Relaxed structures: amorphous SiO2/HfO2 with an oxide layer of 75% Cs and 25% Ba

Each slab has the added oxide between SiO2 below and HfO2 above. Learned potentials melted, quenched and relaxed it. DFT then relaxed only its middle, for up to 12 steps.

A slab (Ba2Cs6Hf24O101Si24), relaxed in r2SCAN:
157
Lattice="10.5 0 0 0 10.5 0 0 0 30" pbc="T T F"
O 2.317 4.683 5.048
O 4.77 3.497 5.242
O 10.159 4.002 5.211
O 4.715 6.122 5.319
O 7.372 3.883 5.601
Si 3.841 4.795 5.641
O 1.594 2.268 5.822
Si 1.159 3.825 5.837
O 6.919 7.622 5.853
O 6.469 1.469 6.074
Si 6.066 3.047 6.125
O 2.811 0.039 6.195
Si 8.874 3.632 6.162
O 8.157 9.908 6.195
Si 5.41 7.195 6.329
O 4.389 8.449 6.397
O 8.982 2.022 6.456
O 9.612 7.793 6.609
Si 8.081 8.376 6.737
Si 7.846 0.887 6.752
Si 2.26 1.358 6.971
Si 3.17 9.232 7.088
O 3.602 4.779 7.24
O 1.856 8.238 7.255
O 1.033 4.197 7.424
O 8.996 4.578 7.485
O 5.712 3.369 7.697
Si 0.318 7.854 7.73
O 3.384 2.216 7.783
O 5.585 6.609 7.844
O 1.217 0.791 8.074
Si 4.162 3.597 8.182
O 7.768 0.681 8.337
Si 10.361 4.846 8.338
O 7.567 8.204 8.296
O 0.245 6.421 8.504
O 3.718 9.927 8.464
O 10.392 9.069 8.706
Si 6.382 7.406 9.015
Si 0.542 10.462 9.251
O 5.62 0.811 9.681
Si 7.182 1.227 9.745
O 4.007 3.92 9.721
O 5.486 8.534 9.722
O 10.034 4.179 9.785
Si 4.723 9.963 9.755
O 9.97 0.949 9.903
O 7.637 2.797 9.912
O 6.907 6.341 10.058
Cs 2.593 7.019 10.527
O 1.503 10.076 10.494
Si 8.82 3.595 10.739
O 7.809 0.475 11.076
O 4.016 9.926 11.184
Si 9.332 0.939 11.398
Si 4.08 4.015 11.388
Si 6.814 5.66 11.527
O 5.583 4.658 11.613
O 8.211 4.806 11.609
O 9.393 2.505 11.825
O 4.241 2.511 12.017
O 2.909 4.855 11.967
Si 1.372 10.441 12.085
O 10.236 10.487 12.366
O 1.936 1.365 12.557
O 6.809 6.761 12.665
Si 3.877 9.563 12.772
O 2.215 9.276 12.857
O 4.691 8.27 13.164
Si 3.392 1.856 13.251
O 4.168 0.417 13.587
Si 6.078 7.651 13.908
Cs 9.549 7.265 14.045
O 7.135 8.709 14.377
O 3.188 2.681 14.557
Cs 6.253 3.602 14.559
O 5.559 6.568 14.98
Ba 0.601 2.368 15.384
O 8.735 3.13 15.753
Cs 2.927 5.368 16.15
O 8.242 6.042 16.246
Cs 8.133 0.19 16.487
Hf 6.439 6.579 16.885
O 0.656 0.714 17.123
Cs 4.484 0.811 17.202
O 0.406 4.148 17.207
Hf 8.939 4.4 17.216
O 5.504 4.892 17.349
O 5.77 8.343 17.394
Ba 0.579 8.174 18.545
O 7.829 3.469 18.69
O 9.673 5.797 18.747
O 2.507 10 18.823
O 2.291 2.915 18.931
O 2.015 6.041 18.943
O 7.929 9.429 18.893
Hf 1.163 1.097 18.966
O 6.976 6.395 18.977
Hf 6.014 4.362 19.268
Hf 0.728 4.463 19.358
Hf 6.165 8.53 19.377
O 5.094 2.608 19.482
O 10.257 2.558 19.487
O 5.192 10.17 19.929
O 10.459 10.382 19.932
O 4.373 7.741 19.993
O 4.489 4.871 20.459
Hf 8.606 6.279 20.499
Hf 3.398 9.663 20.547
Hf 8.629 2.909 20.594
Hf 3.469 2.953 20.56
Hf 3.105 6.358 20.591
O 9.752 7.859 20.601
Hf 8.788 9.707 20.648
O 9.829 4.624 20.907
O 2.49 1.099 20.956
O 7.851 1.084 21.03
O 7.242 4.49 21.017
O 2.036 4.483 21.069
O 2.094 8.09 21.09
O 7.249 8.054 21.097
O 3.31 2.805 22.725
O 8.561 2.802 22.728
O 3.305 6.312 22.723
O 8.557 6.301 22.727
O 3.312 9.804 22.721
O 8.563 9.797 22.729
O 0.785 2.805 22.917
O 6.037 2.804 22.922
O 0.781 6.306 22.917
O 6.032 6.304 22.919
O 0.786 9.804 22.916
O 6.037 9.803 22.922
Hf 1.902 1.055 23.206
Hf 7.152 1.053 23.215
Hf 1.899 4.557 23.207
Hf 7.149 4.555 23.213
Hf 1.901 8.055 23.205
Hf 7.151 8.053 23.212
Hf 4.565 2.803 24.309
Hf 9.817 2.802 24.31
Hf 4.562 6.305 24.307
Hf 9.815 6.303 24.309
Hf 4.565 9.802 24.306
Hf 9.82 9.801 24.308
O 0.466 1.052 24.73
O 3.273 1.056 24.678
O 5.714 1.053 24.735
O 8.526 1.055 24.684
O 0.464 4.554 24.732
O 3.27 4.559 24.678
O 5.71 4.554 24.735
O 8.524 4.555 24.683
O 0.466 8.054 24.732
O 3.272 8.06 24.679
O 5.713 8.051 24.735
O 8.524 8.053 24.685

A slab (Ba2Cs6Hf24O101Si24), relaxed in r2SCAN:
157
Lattice="10.5 0 0 0 10.5 0 0 0 30" pbc="T T F"
O 1.498 8.148 5.007
O 4.139 8.991 5.136
O 9.318 9.075 5.108
O 3.448 6.298 5.426
O 6.758 9.815 5.376
Si 2.994 7.885 5.61
Si 0.307 8.926 5.798
O 0.81 10.486 5.901
Si 8.231 9.89 6.035
Si 5.265 9.789 6.062
O 5.073 0.924 6.237
O 8.931 0.849 6.426
O 4.364 3.748 6.467
O 0.397 2.699 6.679
Si 3.603 5.219 6.687
Si 0.012 1.104 6.789
Si 4.455 2.186 7.074
O 2.082 4.79 7.118
O 2.825 8.132 7.217
O 10.45 8.149 7.216
O 2.952 1.601 7.272
O 5.263 8.869 7.44
O 8.076 9.159 7.468
Si 1.056 3.74 7.787
O 4.382 6.175 7.795
O 8.307 6.559 7.887
Si 9.045 8.014 8.046
Si 4.171 7.804 8.076
O 0.596 0.721 8.287
O 5.297 2.321 8.473
Si 2.056 1.378 8.605
O 6.665 4.502 8.588
O 10.365 4.466 8.594
O 1.786 2.926 8.995
Si 7.516 5.765 9.149
Si 6.028 3.277 9.574
O 4.347 8.149 9.601
O 9.347 8.262 9.608
O 3.015 0.704 9.698
Si 9.92 4.229 10.146
O 6.501 6.757 10.068
Ba 6.697 10.419 10.085
O 8.568 5.152 10.24
O 7.009 2.327 10.37
O 9.795 2.644 10.473
O 4.803 3.774 10.504
Si 5.065 7.219 10.73
O 9.623 0.024 10.808
O 2.378 9.149 11.042
O 4.042 6.081 11.112
Si 9.395 8.904 11.15
Si 2.512 0.272 11.175
O 0.453 4.83 11.206
Si 10.154 1.406 11.461
O 1.282 1.205 11.575
O 7.926 8.862 11.743
Si 4.307 4.612 11.821
O 0.075 8.221 12.03
O 4.942 8.307 11.979
O 2.799 4.145 12.232
O 3.697 0.123 12.335
Si 3.447 8.947 12.292
Si 1.311 4.67 12.575
O 9.553 1.634 12.933
O 5.329 4.641 13.003
O 1.228 6.126 13.249
Cs 7.854 6.167 13.191
Si 0.948 7.739 13.386
O 2.547 8.305 13.431
O 0.725 3.555 13.593
Cs 6.336 2.2 13.843
Si 9.87 2.764 14.147
O 8.659 3.746 14.32
O 0.174 8.139 14.672
Cs 8.418 9.773 14.947
O 10.266 1.875 15.453
Cs 3.097 3.498 15.938
Cs 0.083 5.768 16.388
O 2.758 6.323 16.783
O 7.811 1.315 17.128
O 8.519 8.299 17.348
Cs 1.488 9.286 17.342
Hf 9.752 2.018 17.414
Ba 7.249 6.154 17.492
O 8.658 3.698 17.674
O 0.912 3.025 17.852
O 5.127 3.014 17.984
O 4.99 7.233 18.009
Si 3.473 6.599 18.146
Hf 7.066 2.695 18.331
O 9.823 0.38 18.84
Hf 8.381 9.136 19.054
O 3.294 5.245 19.18
O 0.168 5.579 19.321
O 2.956 7.691 19.266
O 6.525 10.091 19.34
O 3.666 10.271 19.257
O 6.448 4.675 19.469
Hf 4.954 8.722 19.605
Hf 1.107 3.847 19.694
O 7.054 7.579 19.71
Hf 4.566 3.695 19.824
O 7.718 2.054 20.04
O 2.778 2.643 20.034
O 9.713 8.241 20.134
O 10.377 2.645 20.562
Hf 3.311 0.832 20.852
Hf 10.155 0.767 20.878
O 5.079 2.069 20.884
Hf 6.63 0.757 21.032
Hf 6.59 6.065 20.975
Hf 10.279 6.575 20.994
Hf 2.98 6.496 21.086
O 4.856 7.402 21.094
O 1.452 0.081 21.328
O 8.459 5.514 21.448
O 8.432 10.298 21.446
O 1.563 4.932 21.453
O 4.841 4.899 21.482
O 1.454 7.555 21.506
O 4.927 10.061 21.48
O 3.178 0.917 23.124
O 6.698 0.919 23.129
O 10.193 0.924 23.13
O 3.195 6.169 23.128
O 6.676 6.172 23.129
O 10.195 6.173 23.125
O 3.187 3.64 23.311
O 6.683 3.646 23.317
O 10.189 3.65 23.327
O 3.191 8.892 23.319
O 6.695 8.896 23.327
O 10.193 8.896 23.317
Hf 1.441 4.763 23.608
Hf 4.933 4.766 23.612
Hf 8.436 4.761 23.61
Hf 1.442 10.014 23.61
Hf 4.941 10.007 23.608
Hf 8.445 10.015 23.616
Hf 3.185 2.177 24.705
Hf 6.686 2.18 24.708
Hf 10.189 2.178 24.713
Hf 3.19 7.426 24.712
Hf 6.69 7.425 24.713
Hf 10.193 7.43 24.707
O 1.437 0.886 25.085
O 4.936 0.885 25.072
O 8.443 0.887 25.087
O 1.443 3.328 25.136
O 4.933 3.326 25.136
O 8.431 3.327 25.135
O 1.443 6.136 25.079
O 4.936 6.134 25.09
O 8.438 6.136 25.076
O 1.44 8.578 25.137
O 4.94 8.576 25.139
O 8.445 8.576 25.139

A slab (Ba2Cs6Hf24O101Si24), relaxed in r2SCAN:
157
Lattice="10.5 0 0 0 10.5 0 0 0 31" pbc="T T F"
O 9.98 6.447 5.483
O 8.835 9.25 5.504
O 1.002 4.284 5.829
O 8.344 1.584 5.911
Si 9.176 7.733 6.122
O 3.7 4.014 6.247
O 8.813 4.104 6.225
O 4.013 0.08 6.285
Si 10.143 5.045 6.324
O 7.734 7.048 6.314
O 5.351 8.254 6.278
Si 8.335 0.041 6.433
O 2.123 1.965 6.35
O 6.27 3.27 6.495
Si 7.845 2.907 6.746
Si 2.203 3.553 6.655
O 1.362 9.98 6.709
O 6.756 10.362 6.772
Si 2.582 0.539 6.937
O 5.545 5.747 6.865
Si 5.262 9.753 6.901
Si 6.294 7.138 6.995
Si 5.084 4.227 7.063
O 10.095 8.07 7.418
O 9.394 0.018 7.688
Si 0.196 9.522 7.774
O 10.331 5.324 7.926
O 1.98 3.914 8.243
O 7.871 2.614 8.361
O 2.798 0.661 8.537
O 6.611 7.559 8.542
O 4.989 9.603 8.488
O 4.756 4.007 8.633
Si 0.583 4.335 8.973
O 10.26 2.956 9.145
O 0.914 9.46 9.223
Si 5.543 8.477 9.493
Si 8.776 2.756 9.685
Si 2.092 10.457 9.811
O 5.711 1.768 9.996
O 4.421 7.4 10.038
Si 4.933 3.241 10.089
O 1.074 4.788 10.406
O 8.537 4.133 10.54
O 3.011 9.358 10.504
O 8.736 1.44 10.6
O 6.105 9.508 10.668
O 3.496 2.941 10.778
O 1.798 1.004 10.984
O 1.625 7.139 10.994
Si 3.125 7.854 10.964
O 5.738 4.19 11.118
Cs 9.018 8.443 11.103
Si 5.77 0.611 11.172
Si 1.131 5.697 11.703
Si 3.041 1.772 11.834
O 4.318 0.686 11.886
Si 8.797 4.39 12.14
O 6.919 0.946 12.264
Si 8.538 1.342 12.25
O 10.108 5.448 12.317
O 3.568 7.807 12.504
Si 5.953 4.471 12.739
O 8.917 2.887 12.774
O 7.5 5.131 12.753
O 2.291 5.477 12.807
O 9.344 0.199 12.951
O 4.968 5.738 13.111
O 2.562 2.126 13.278
Si 3.55 6.413 13.352
O 5.687 3.303 13.742
Cs 1.375 10.164 14.133
O 3.256 6.883 14.824
Cs 6.353 9.458 14.933
Ba 3.74 3.131 15.449
Si 3.409 6.829 16.461
O 4.201 5.468 16.781
O 4.125 8.203 16.898
O 1.871 6.725 16.95
O 1.171 3.709 17.261
O 7.162 8.014 17.334
Cs 8.36 3.038 17.397
O 2.981 1.223 17.586
O 5.866 10.432 17.632
O 9.662 5.806 17.704
O 4.967 3.046 17.793
Cs 1.274 9.296 18.139
Hf 1.018 5.487 18.247
O 6.806 5.311 18.411
Hf 8.12 6.828 18.497
Hf 5.425 8.58 18.458
Hf 4.917 4.873 18.637
Hf 1.966 2.536 18.66
Hf 4.9 1.227 18.761
O 2.683 4.343 19.28
O 4.32 6.824 19.272
O 1.572 6.854 19.722
O 9.572 7.795 19.683
O 4.47 9.844 19.718
O 0.297 2.201 19.773
O 6.485 2.046 19.878
O 6.808 7.783 19.926
O 3.367 1.942 20.127
O 10.3 4.995 20.553
O 4.946 4.549 20.753
Hf 3.198 6.615 21.014
O 7.501 5.033 21.111
Hf 10.49 6.905 21.148
Cs 8.232 10.22 21.092
Hf 6.702 3.239 21.423
Hf 10.411 3.239 21.456
Hf 3.388 3.444 21.543
Hf 6.833 6.76 21.613
Ba 2.897 10.294 21.666
O 2.296 5.093 21.786
O 8.609 2.518 21.996
O 1.702 7.755 22.029
O 1.626 2.378 22.137
O 4.929 7.278 22.096
O 5.036 2.369 22.212
O 8.662 7.379 22.154
O 3.354 3.692 23.765
O 6.859 3.697 23.767
O 10.356 3.694 23.761
O 3.369 8.946 23.772
O 6.865 8.948 23.777
O 10.36 8.943 23.774
O 3.36 1.17 23.962
O 6.861 1.173 23.968
O 10.361 1.169 23.956
O 3.36 6.423 23.959
O 6.86 6.423 23.967
O 10.361 6.422 23.96
Hf 1.609 2.288 24.246
Hf 8.612 2.288 24.25
Hf 5.109 2.288 24.253
Hf 1.611 7.538 24.255
Hf 5.112 7.54 24.259
Hf 8.612 7.542 24.26
Hf 3.357 4.952 25.346
Hf 10.358 4.952 25.344
Hf 6.859 4.953 25.351
Hf 3.362 10.204 25.354
Hf 6.862 10.206 25.358
Hf 10.363 10.206 25.352
O 1.607 3.663 25.715
O 5.108 3.663 25.72
O 8.609 3.664 25.718
O 1.614 8.914 25.723
O 5.112 8.916 25.728
O 8.612 8.915 25.732
O 1.609 0.856 25.777
O 5.109 0.856 25.782
O 8.616 0.857 25.779
O 1.609 6.102 25.775
O 5.106 6.102 25.782
O 8.611 6.103 25.779

A slab (Ba2Cs6Hf24O101Si24), relaxed in r2SCAN:
157
Lattice="10.5 0 0 0 10.5 0 0 0 30" pbc="T T F"
O 6.786 10.088 5.075
O 1.712 0.873 5.204
O 9.535 0.22 5.281
O 4.285 0.281 5.269
O 4.627 8.132 5.335
O 7.779 2.079 5.635
O 3.583 2.873 5.627
O 4.343 5.45 5.582
O 2.183 6.984 5.65
Si 5.308 9.598 5.686
Si 8.001 0.454 5.813
Si 3.167 1.306 5.836
Si 0.483 0.132 6.015
Si 3.774 6.914 6.046
O 9.868 6.897 5.96
O 8.024 4.979 6.226
O 0.832 9.074 6.289
Si 4.42 4.039 6.41
Si 0.841 7.464 6.438
Si 7.532 3.424 6.559
O 5.934 3.531 6.617
Si 8.569 6.41 6.849
O 7.524 7.674 7.091
O 5.565 9.463 7.283
O 7.997 10.326 7.343
O 3.092 1.121 7.441
O 0.487 0.898 7.462
O 3.866 6.94 7.691
Si 7.041 9.083 7.845
O 8.294 2.97 7.91
O 3.903 4.361 7.924
O 1.005 6.893 7.962
Si 1.804 0.98 8.407
O 9.058 6.115 8.359
Si 3.947 5.738 8.797
Si 10.376 6.703 9.105
O 2.193 10.106 9.189
Si 7.758 2.671 9.409
O 6.913 8.921 9.438
O 1.552 2.127 9.511
O 5.399 5.838 9.521
O 6.55 1.795 9.624
O 10.264 8.157 9.821
O 2.852 5.668 9.971
O 0.23 5.653 10.277
O 8.577 3.325 10.617
O 4.529 9.532 10.557
Si 2.949 9.851 10.603
Si 6.069 9.046 10.837
Si 1.826 2.077 11.114
Si 5.763 5.998 11.095
Si 0.445 8.594 11.242
O 2.091 8.626 11.248
O 2.748 0.759 11.425
O 2.728 3.392 11.426
Si 2.969 4.99 11.449
O 7.159 5.269 11.39
O 5.946 7.549 11.485
O 10.419 10.038 11.604
O 4.493 5.332 11.941
Si 0.262 5.867 11.888
O 6.866 9.982 11.854
O 0.503 2.014 12.019
Si 8.224 4.169 12.032
Cs 5.247 2.166 12.218
O 10.498 7.415 12.283
O 1.778 5.539 12.402
O 9.617 4.93 12.493
Si 10.378 0.66 12.804
O 8.789 0.878 13.008
O 7.613 3.542 13.317
Si 7.526 10.377 13.341
O 0.698 0.366 14.107
O 6.451 0.714 14.188
O 7.848 9.12 14.265
Cs 7.006 6.509 14.377
O 4.758 8.657 14.638
Cs 0.702 2.98 15.487
Ba 2.634 9.562 15.48
Ba 6.915 2.639 15.749
Hf 6.07 9.597 15.734
O 4.524 3.09 15.86
Cs 3.837 5.901 15.964
O 4.609 0.321 16.531
Cs 9.726 9.227 16.56
O 6.638 8.039 16.732
O 7.362 0.458 16.966
O 2.001 7.726 17.212
Hf 3.896 2.019 17.354
O 2.13 0.818 17.6
O 2.386 3.727 17.562
O 5.576 2.116 18.582
Cs 7.691 6.589 18.554
Hf 7.299 0.747 18.883
O 8.56 2.251 18.996
O 3.619 5.894 19.115
Hf 2.338 7.618 19.063
O 3.595 9.303 19.184
O 8.495 9.593 19.166
Hf 2.251 4.296 19.41
Hf 2.171 0.352 19.525
O 3.167 2.314 19.491
O 0.993 6.122 19.592
O 0.982 9.041 19.698
O 0.507 3.8 20.324
O 0.427 0.887 20.351
O 5.897 0.428 20.466
O 5.779 4.133 20.533
O 5.867 7.529 20.532
Hf 4.849 2.347 20.596
Hf 9.742 9.517 20.645
Hf 9.588 2.377 20.675
Hf 4.776 5.839 20.8
Hf 4.798 9.213 20.795
Hf 10.028 5.668 20.89
O 9.168 7.511 21.082
O 3.393 0.483 21.24
O 3.32 4.209 21.227
O 8.673 4.229 21.223
O 8.572 0.65 21.285
O 3.355 7.588 21.25
O 4.609 2.355 22.872
O 9.86 2.351 22.868
O 9.859 5.85 22.869
O 4.61 5.854 22.87
O 9.858 9.349 22.869
O 4.609 9.352 22.871
O 2.081 2.351 23.067
O 7.332 2.35 23.066
O 2.081 5.853 23.065
O 7.33 5.85 23.064
O 2.081 9.353 23.066
O 7.33 9.351 23.064
Hf 3.193 0.602 23.355
Hf 8.443 0.601 23.351
Hf 3.194 4.104 23.355
Hf 8.444 4.101 23.351
Hf 3.195 7.603 23.354
Hf 8.443 7.601 23.351
Hf 0.606 2.35 24.454
Hf 5.858 2.351 24.456
Hf 0.606 5.85 24.454
Hf 5.857 5.85 24.454
Hf 0.607 9.35 24.455
Hf 5.857 9.35 24.455
O 4.56 0.604 24.829
O 9.809 0.603 24.826
O 4.56 4.107 24.83
O 9.81 4.102 24.827
O 4.56 7.603 24.83
O 9.809 7.601 24.826
O 1.752 0.6 24.878
O 7.002 0.6 24.877
O 1.75 4.101 24.876
O 7.002 4.1 24.876
O 1.752 7.601 24.878
O 7.003 7.6 24.874

A slab (Ba2Cs6Hf24O101Si24), relaxed in r2SCAN:
157
Lattice="10.5 0 0 0 10.5 0 0 0 30" pbc="T T F"
O 10.209 9.089 5.229
O 7.659 10.104 5.22
O 9.969 1.146 5.317
O 5.818 1.536 5.334
O 5.078 9.391 5.294
O 4.571 6.675 5.41
O 2.568 8.235 5.43
O 1.618 2.688 5.58
Si 9.177 10.267 5.75
Si 6.171 0 5.795
O 4.926 4.071 5.781
O 2.42 5.132 5.821
Si 4.148 8.184 5.884
Si 1.2 8.951 5.944
O 7.561 3.459 5.969
O 1.77 10.483 5.955
Si 0.911 1.338 6.086
Si 6.017 2.934 6.173
Si 4.015 5.354 6.199
Si 1.333 4.062 6.414
O 10.188 4.301 6.421
Si 8.727 3.839 7.058
O 0.701 8.116 7.248
O 6.209 0.022 7.425
O 9.097 10.41 7.39
O 4.386 8.223 7.506
O 0.667 1.459 7.685
O 5.759 2.565 7.744
O 4.184 5.686 7.807
O 1.819 3.884 7.936
O 8.077 5.046 7.919
O 8.884 2.545 8.031
Si 9.695 1.157 8.276
Si 5.887 1.155 8.535
Si 4.749 7.035 8.567
O 6.361 6.863 8.777
Si 0.97 7.788 8.782
O 1.523 6.233 9.007
Si 7.378 5.697 9.211
Si 1.953 4.685 9.321
O 2.103 8.838 9.253
O 4.429 1.408 9.35
O 10.052 8.054 9.485
O 9.963 0.728 9.778
O 6.936 0.862 9.758
O 3.452 4.12 9.811
O 6.573 4.475 9.957
O 4.046 7.285 10
Si 3.874 2.608 10.292
O 8.337 6.333 10.333
O 0.992 4.114 10.502
Si 8.945 7.819 10.622
Si 2.955 8.426 10.59
O 7.795 8.951 10.578
Si 7.269 10.422 11.125
O 2.622 2.113 11.194
Si 10.103 0.691 11.383
O 5.099 2.903 11.405
Si 6.399 3.821 11.388
O 1.767 7.655 11.466
O 3.633 9.511 11.457
Si 1.393 3.108 11.756
O 8.576 0.587 11.878
O 0.517 9.982 11.931
O 0.141 2.088 11.974
O 9.678 7.753 12.071
O 6.179 10.415 12.239
Si 0.677 8.413 12.454
O 7.22 4.135 12.633
O 1.734 3.839 13.095
Cs 3.618 5.979 13.099
Ba 4.075 0.529 13.292
Cs 9.715 5.343 13.913
O 1.015 8.188 13.963
Cs 7.781 1.898 14.579
Cs 6.897 7.855 14.792
O 5.043 10.029 15.479
O 4.896 6.064 15.556
Cs 1.421 2.637 15.786
O 4.829 2.562 15.785
Hf 5.156 4.405 16.549
O 7.264 4.791 16.51
Cs 10.355 9.018 16.457
O 9.504 1.323 16.826
Hf 5.072 0.8 16.899
Ba 3.634 7.769 17.306
O 6.941 1.41 17.364
O 3.322 4.927 17.375
O 3.143 0.73 17.459
O 8.182 7.305 17.674
Si 8.427 1.303 18
Hf 7.488 5.423 18.331
O 5.651 9.798 18.448
O 5.847 4.058 18.497
O 0.925 3.161 18.745
O 1.258 6.455 18.727
O 5.988 6.83 18.7
O 0.847 10.191 18.766
O 8.511 10.347 18.883
Hf 2.308 4.692 19.041
Hf 7.36 8.578 18.958
Hf 2.067 1.287 19.062
O 8.648 2.419 19.19
O 3.435 2.877 19.351
O 9.13 5.141 19.569
O 3.852 8.253 19.93
O 9.019 8.172 20.095
Hf 10.065 3.294 20.24
Hf 10.477 6.686 20.232
Hf 5.145 3.336 20.269
O 3.732 5.169 20.349
Hf 10.195 9.943 20.285
Hf 4.827 10.069 20.343
O 3.152 0.475 20.406
Hf 4.959 6.716 20.44
O 0.517 1.439 20.73
O 5.875 1.459 20.706
O 0.913 4.875 20.826
O 6.323 8.478 20.807
O 6.304 4.995 20.855
O 0.905 8.424 20.865
O 4.975 3.184 22.465
O 10.225 3.182 22.461
O 4.978 6.682 22.464
O 10.23 6.685 22.463
O 4.978 10.185 22.465
O 10.228 10.186 22.464
O 2.253 3.184 22.663
O 7.504 3.183 22.66
O 2.257 6.682 22.662
O 7.506 6.683 22.658
O 2.256 10.184 22.661
O 7.505 10.183 22.668
Hf 1.142 1.432 22.946
Hf 1.143 4.933 22.948
Hf 6.392 4.933 22.947
Hf 1.145 8.433 22.947
Hf 6.394 8.432 22.949
Hf 6.393 1.433 22.95
Hf 8.979 3.182 24.048
Hf 8.979 6.682 24.049
Hf 3.728 3.183 24.052
Hf 3.73 6.681 24.051
Hf 3.73 10.183 24.05
Hf 8.982 10.182 24.052
O 5.026 1.434 24.423
O 10.278 1.434 24.421
O 5.026 4.932 24.421
O 10.275 4.932 24.418
O 5.027 8.431 24.422
O 10.277 8.434 24.42
O 2.585 1.433 24.474
O 7.836 1.435 24.476
O 2.583 4.933 24.476
O 7.834 4.933 24.471
O 2.586 8.434 24.473
O 7.836 8.43 24.475

A slab (Ba2Cs6Hf24O101Si24), relaxed in r2SCAN:
157
Lattice="10.5 0 0 0 10.5 0 0 0 31" pbc="T T F"
O 7.376 3.233 5.31
O 6.539 0.26 5.718
Si 7.037 1.801 6.095
O 9.09 5.178 6.21
O 6.461 5.6 6.264
Si 7.638 4.477 6.351
O 8.537 1.467 6.623
O 4.227 7.091 6.724
O 10.352 9.984 6.679
O 5.668 2.308 6.835
O 6.605 8.215 6.782
O 0.634 2.072 6.903
O 10.481 7.232 6.938
Si 6.073 9.755 6.934
Si 5.798 6.813 7.093
O 4.453 9.65 7.072
Si 9.944 0.983 7.209
O 2.06 8.692 7.205
O 3.15 3.108 7.3
O 0.946 4.693 7.312
Si 10.15 5.696 7.335
Si 3.575 8.362 7.541
Si 0.469 8.68 7.455
Si 1.544 3.213 7.641
O 7.687 3.846 7.849
Si 4.573 2.698 7.961
O 6.627 10.364 8.35
O 5.784 6.479 8.7
O 9.738 0.863 8.81
O 9.519 5.755 8.829
O 4.537 1.378 8.917
O 5.279 3.87 8.875
O 0.088 8.867 9.037
O 3.736 7.984 9.13
O 1.504 2.949 9.229
Si 6.876 3.673 9.233
Si 5.978 0.838 9.482
O 6.971 2.115 9.699
Si 4.733 6.87 9.855
Si 10.173 10.251 9.914
O 9.624 3.254 9.957
Si 9.152 4.814 10.128
O 7.529 4.718 10.252
Si 0.51 2.502 10.423
O 3.732 5.715 10.396
O 0.693 0.861 10.662
O 5.769 0.147 10.898
O 9.201 9.71 11.065
O 5.62 7.284 11.171
O 9.723 5.349 11.525
O 0.826 3.224 11.84
Si 3.221 5.358 11.904
O 1.672 5.695 12.008
Cs 2.55 9.212 12.114
Si 6.1 0.694 12.403
O 3.667 3.865 12.355
Si 0.422 4.727 12.472
O 5.748 2.272 12.609
O 6.035 4.923 12.591
Si 5.593 6.496 12.618
O 7.679 0.563 12.699
Si 8.961 10.006 12.704
O 3.969 6.412 12.932
Si 5.111 3.665 13.155
O 5.128 10.233 13.243
O 10.253 0.018 13.424
O 8.354 8.655 13.391
O 6.264 7.233 13.845
O 0.196 4.685 14.007
Cs 1.885 1.86 14.39
Cs 8.608 2.736 14.466
Si 7.407 8.165 14.635
O 4.905 3.766 14.732
Si 4.995 9.994 14.895
O 3.837 8.935 15.14
Cs 0.585 7.708 15.158
O 6.489 9.375 15.284
O 4.8 0.989 15.439
O 8.124 7.358 15.768
Ba 4.57 6.685 16.186
Hf 5.002 2.652 16.57
O 6.968 3.059 16.66
O 2.941 2.794 16.922
Cs 9.251 5.197 17.529
O 2.301 5.931 17.518
O 9.283 1.435 17.938
O 4.827 4.552 17.862
O 1.335 8.841 17.901
O 5.607 1.306 18.042
Hf 7.536 2.116 18.336
Cs 8.575 8.977 18.341
Hf 2.709 4.13 18.351
Ba 1.338 0.826 18.688
Hf 2.102 7.441 18.901
O 4.223 7.227 19.208
O 0.957 3.632 19.274
O 7.153 3.791 19.464
O 7.191 6.556 19.486
O 3.47 2.24 19.558
Hf 5.427 5.543 19.614
O 0.413 6.568 19.591
O 3.705 9.861 19.66
Hf 4.978 0.892 19.99
O 3.559 4.809 20.148
O 7.031 1.22 20.162
O 2.072 7.986 21.064
Hf 4.116 8.549 21.141
Hf 0.214 3.561 21.18
Hf 7.103 2.987 21.299
Hf 3.329 3.239 21.333
O 9.112 8.006 21.308
O 9.057 2.549 21.37
Hf 7.534 6.803 21.395
O 5.125 2.327 21.52
O 6.034 4.893 21.549
Hf 0.318 6.98 21.467
O 5.624 7.367 21.492
O 1.639 2.215 21.557
O 9.15 5.357 21.74
O 5.225 10.146 21.717
O 1.601 5.054 21.818
O 0.218 3.658 23.382
O 3.712 3.659 23.381
O 7.215 3.664 23.376
O 0.212 8.91 23.379
O 3.721 8.911 23.377
O 7.211 8.912 23.379
O 0.214 0.934 23.579
O 3.717 0.935 23.572
O 7.215 0.94 23.563
O 0.217 6.184 23.574
O 3.715 6.186 23.57
O 7.214 6.187 23.572
Hf 1.966 5.069 23.866
Hf 5.464 5.071 23.862
Hf 8.964 5.073 23.862
Hf 1.964 10.322 23.862
Hf 5.467 10.319 23.861
Hf 8.962 10.322 23.863
Hf 0.215 2.408 24.966
Hf 3.717 2.404 24.964
Hf 7.215 2.406 24.958
Hf 0.215 7.656 24.962
Hf 3.716 7.656 24.962
Hf 7.214 7.656 24.963
O 1.964 3.697 25.34
O 5.463 3.696 25.332
O 8.963 3.699 25.333
O 1.965 8.949 25.331
O 5.464 8.948 25.337
O 8.96 8.949 25.334
O 1.966 1.257 25.39
O 5.469 1.255 25.387
O 8.96 1.258 25.389
O 1.967 6.508 25.39
O 5.463 6.505 25.389
O 8.965 6.508 25.388
